Trigonal Zr5In2N3 from first principles

This crystal was derived from Ti5In2N3 (R-3m; itself a constructed crystal) by replacing Ti by Zr.

Method
The geometry is from r2SCAN (VASP, 520 eV cutoff) under symmetry constraints. Values from PBEsol (VASP) and the machine-learned potential PET-OMat-S follow a separate relaxation.

Computing times, on virtual CPUs of a shared Intel Xeon server
Method | k-points | One run
r2SCAN (VASP) | 11×11×11 | 3.1 min on 16 CPUs
PBEsol (VASP) | 11×11×11 | 3 min on 8 CPUs
PET-OMat-S | n/a | under 1 s on 1 CPU
One run is the wall time to compute the 10-atom cell from scratch, at fixed geometry with those k-points, plus any analysis of its bands, orbitals and charges, which differs between methods.

The density of states is a broadened average over interpolated bands, and can be 20% or more from the value at the Fermi level itself.

Structure
data_Zr5In2N3
_symmetry_space_group_name_H-M 'R-3m'
_symmetry_Int_Tables_number 166
_cell_length_a 3.269
_cell_length_b 3.269
_cell_length_c 53.019
_cell_angle_alpha 90
_cell_angle_beta 90
_cell_angle_gamma 120
loop_
_atom_site_label
_atom_site_fract_x
_atom_site_fract_y
_atom_site_fract_z
N1 0 0 0.5
N2 0 0 0.3579
Zr1 0 0 0
Zr2 0 0 0.1904
Zr3 0 0 0.2841
In1 0 0 0.0959

Properties
Property | Method and value
Formation energy (eV/atom) | r2SCAN gives −1.388, PBEsol gives −1.374, PET-OMat-S gives −1.255
Volume per atom (Å³) | r2SCAN gives 16.35, PBEsol gives 15.97, PET-OMat-S gives 16.54
Bulk modulus (GPa) | PET-OMat-S gives 136
Density of states at E_F (states/eV per atom) | r2SCAN gives 0.42, PBEsol gives 0.46

It has no band gap in r2SCAN, and the states at the Fermi level are mainly Zr d.

Stability
At 0 K, PET-OMat-S finds no imaginary vibration in a supercell of 40 atoms.